Relaxed crystal structures

CrMnGaC (P63mc), relaxed in PBE:
{"group": "P6_3mc", "cell": {"a": 2.895, "c": 12.352}, "sites": [["Cr", "2b", "1/3", "2/3", 0.5855], ["Mn", "2b", "1/3", "2/3", 0.9185], ["Ga", "2b", "1/3", "2/3", 0.2513], ["C", "2a", 0, 0, 0.0002]]}

Cr3Mn3Ga2C2 (R-3m), relaxed in PBE:
{"group": "R-3m", "cell": {"a": 5.451, "c": 13.373}, "sites": [["Ga", "3a", 0, 0, 0], ["Ga", "3b", 0, 0, 0.5], ["Mn", "9e", 0.5, 0, 0], ["Cr", "9d", 0.5, 0, 0.5], ["C", "6c", 0, 0, 0.2518]]}

CrMnGaC (R3m), relaxed in r2SCAN:
{"group": "R3m", "cell": {"a": 2.925, "c": 18.992}, "sites": [["C", "3a", 0, 0, 0], ["Cr", "3a", 0, 0, 0.7226], ["Mn", "3a", 0, 0, 0.2751], ["Ga", "3a", 0, 0, 0.499]]}
